Relaxed structures: NaAlVO4

In NaAlVO4, every V atom was replaced by Zr, Sn or Hf. Each began in the structure of NaAlVO4, and the atoms and the lattice relaxed within its symmetry.

NaAlVO4 (I-4), spin-polarized, relaxed in LDA (VASP):
{"group": "I-4", "cell": {"a": 5.038, "c": 7.765}, "sites": [["Al", "2d", 0, 0.5, 0.75], ["Na", "2a", 0, 0, 0], ["O", "8g", 0.151, 0.2586, 0.6214], ["V", "2b", 0, 0, 0.5]]}

NaAlVO4 (I-4), spin-polarized, relaxed in TM (VASP):
{"group": "I-4", "cell": {"a": 5.198, "c": 7.36}, "sites": [["Al", "2d", 0, 0.5, 0.75], ["Na", "2a", 0, 0, 0], ["O", "8g", 0.1523, 0.2623, 0.6187], ["V", "2b", 0, 0, 0.5]]}

NaAlVO4 (I-4), spin-polarized, relaxed in HSEsol (our DFT code):
{"group": "I-4", "cell": {"a": 5.125, "c": 7.62}, "sites": [["Al", "2d", 0, 0.5, 0.75], ["Na", "2a", 0, 0, 0], ["O", "8g", 0.1421, 0.2612, 0.6181], ["V", "2b", 0, 0, 0.5]]}

NaAlZrO4 (I-4), relaxed in PBEsol (our DFT code):
{"group": "I-4", "cell": {"a": 5.27, "c": 8.241}, "sites": [["Al", "2d", 0, 0.5, 0.75], ["Na", "2a", 0, 0, 0], ["O", "8g", 0.1542, 0.2747, 0.6269], ["Zr", "2b", 0, 0, 0.5]]}

NaAlZrO4 (I-4), relaxed in LDA (VASP):
{"group": "I-4", "cell": {"a": 5.191, "c": 8.137}, "sites": [["Al", "2d", 0, 0.5, 0.75], ["Na", "2a", 0, 0, 0], ["O", "8g", 0.1616, 0.2763, 0.6267], ["Zr", "2b", 0, 0, 0.5]]}

NaAlZrO4 (I-4), relaxed in TM (VASP):
{"group": "I-4", "cell": {"a": 5.269, "c": 8.102}, "sites": [["Al", "2d", 0, 0.5, 0.75], ["Na", "2a", 0, 0, 0], ["O", "8g", 0.161, 0.2753, 0.6281], ["Zr", "2b", 0, 0, 0.5]]}

NaAlZrO4 (I-4), relaxed in HSEsol (our DFT code):
{"group": "I-4", "cell": {"a": 5.244, "c": 8.189}, "sites": [["Al", "2d", 0, 0.5, 0.75], ["Na", "2a", 0, 0, 0], ["O", "8g", 0.1527, 0.2753, 0.6268], ["Zr", "2b", 0, 0, 0.5]]}

NaAlZrO4 (I-4), relaxed in HSE06 (VASP):
{"group": "I-4", "cell": {"a": 5.287, "c": 8.274}, "sites": [["Al", "2d", 0, 0.5, 0.75], ["Na", "2a", 0, 0, 0], ["O", "8g", 0.1498, 0.2753, 0.6268], ["Zr", "2b", 0, 0, 0.5]]}

NaAlSnO4 (I-4), relaxed in PBEsol (our DFT code):
{"group": "I-4", "cell": {"a": 5.264, "c": 7.889}, "sites": [["Al", "2d", 0, 0.5, 0.75], ["Na", "2a", 0, 0, 0], ["O", "8g", 0.1637, 0.2719, 0.6288], ["Sn", "2b", 0, 0, 0.5]]}

NaAlSnO4 (I-4), relaxed in LDA (VASP):
{"group": "I-4", "cell": {"a": 5.204, "c": 7.743}, "sites": [["Al", "2d", 0, 0.5, 0.75], ["Na", "2a", 0, 0, 0], ["O", "8g", 0.1702, 0.2729, 0.629], ["Sn", "2b", 0, 0, 0.5]]}

NaAlSnO4 (I-4), relaxed in TM (VASP):
{"group": "I-4", "cell": {"a": 5.257, "c": 7.712}, "sites": [["Al", "2d", 0, 0.5, 0.75], ["Na", "2a", 0, 0, 0], ["O", "8g", 0.1709, 0.2716, 0.6307], ["Sn", "2b", 0, 0, 0.5]]}

NaAlSnO4 (I-4), relaxed in HSEsol (our DFT code):
{"group": "I-4", "cell": {"a": 5.218, "c": 7.893}, "sites": [["Al", "2d", 0, 0.5, 0.75], ["Na", "2a", 0, 0, 0], ["O", "8g", 0.16, 0.272, 0.6279], ["Sn", "2b", 0, 0, 0.5]]}

NaAlSnO4 (I-4), relaxed in HSE06 (VASP):
{"group": "I-4", "cell": {"a": 5.256, "c": 7.996}, "sites": [["Al", "2d", 0, 0.5, 0.75], ["Na", "2a", 0, 0, 0], ["O", "8g", 0.1573, 0.2723, 0.6279], ["Sn", "2b", 0, 0, 0.5]]}

NaAlHfO4 (I-4), relaxed in PBEsol (our DFT code):
{"group": "I-4", "cell": {"a": 5.249, "c": 8.254}, "sites": [["Al", "2d", 0, 0.5, 0.75], ["Hf", "2b", 0, 0, 0.5], ["Na", "2a", 0, 0, 0], ["O", "8g", 0.1527, 0.273, 0.6269]]}

NaAlHfO4 (I-4), relaxed in LDA (VASP):
{"group": "I-4", "cell": {"a": 5.162, "c": 8.155}, "sites": [["Al", "2d", 0, 0.5, 0.75], ["Hf", "2b", 0, 0, 0.5], ["Na", "2a", 0, 0, 0], ["O", "8g", 0.1594, 0.2738, 0.6265]]}

NaAlHfO4 (I-4), relaxed in TM (VASP):
{"group": "I-4", "cell": {"a": 5.24, "c": 8.113}, "sites": [["Al", "2d", 0, 0.5, 0.75], ["Hf", "2b", 0, 0, 0.5], ["Na", "2a", 0, 0, 0], ["O", "8g", 0.1586, 0.2728, 0.6278]]}

NaAlHfO4 (I-4), relaxed in HSEsol (our DFT code):
{"group": "I-4", "cell": {"a": 5.227, "c": 8.205}, "sites": [["Al", "2d", 0, 0.5, 0.75], ["Hf", "2b", 0, 0, 0.5], ["Na", "2a", 0, 0, 0], ["O", "8g", 0.1515, 0.2739, 0.6269]]}

NaAlHfO4 (I-4), relaxed in HSE06 (VASP):
{"group": "I-4", "cell": {"a": 5.264, "c": 8.27}, "sites": [["Al", "2d", 0, 0.5, 0.75], ["Hf", "2b", 0, 0, 0.5], ["Na", "2a", 0, 0, 0], ["O", "8g", 0.1476, 0.2731, 0.6266]]}

NaAlHfO4 (I-4), held on the lattice of NaAlVO4, relaxed in r2SCAN (our DFT code):
{"group": "I-4", "cell": {"a": 5.168, "c": 7.564}, "sites": [["Al", "2d", 0, 0.5, 0.75], ["Hf", "2b", 0, 0, 0.5], ["Na", "2a", 0, 0, 0], ["O", "8g", 0.1751, 0.2709, 0.6314]]}

NaAlHfO4 (I-4), held on the lattice of NaAlVO4, relaxed in PBEsol (our DFT code):
{"group": "I-4", "cell": {"a": 5.111, "c": 7.846}, "sites": [["Al", "2d", 0, 0.5, 0.75], ["Hf", "2b", 0, 0, 0.5], ["Na", "2a", 0, 0, 0], ["O", "8g", 0.1741, 0.2709, 0.6303]]}

NaAlHfO4 (I-4), held on the lattice of NaAlVO4, relaxed in LDA (VASP):
{"group": "I-4", "cell": {"a": 5.035, "c": 7.772}, "sites": [["Al", "2d", 0, 0.5, 0.75], ["Hf", "2b", 0, 0, 0.5], ["Na", "2a", 0, 0, 0], ["O", "8g", 0.1794, 0.2708, 0.6304]]}

NaAlHfO4 (I-4), held on the lattice of NaAlVO4, relaxed in TM (VASP):
{"group": "I-4", "cell": {"a": 5.198, "c": 7.359}, "sites": [["Al", "2d", 0, 0.5, 0.75], ["Hf", "2b", 0, 0, 0.5], ["Na", "2a", 0, 0, 0], ["O", "8g", 0.1802, 0.2677, 0.6341]]}

NaAlHfO4 (I-4), held on the lattice of NaAlVO4, relaxed in HSEsol (our DFT code):
{"group": "I-4", "cell": {"a": 5.124, "c": 7.621}, "sites": [["Al", "2d", 0, 0.5, 0.75], ["Hf", "2b", 0, 0, 0.5], ["Na", "2a", 0, 0, 0], ["O", "8g", 0.1742, 0.2715, 0.6307]]}

NaAlHfO4 (I-4), held on the lattice of NaAlVO4, relaxed in HSE06 (VASP):
{"group": "I-4", "cell": {"a": 5.168, "c": 7.703}, "sites": [["Al", "2d", 0, 0.5, 0.75], ["Hf", "2b", 0, 0, 0.5], ["Na", "2a", 0, 0, 0], ["O", "8g", 0.1694, 0.2713, 0.6297]]}
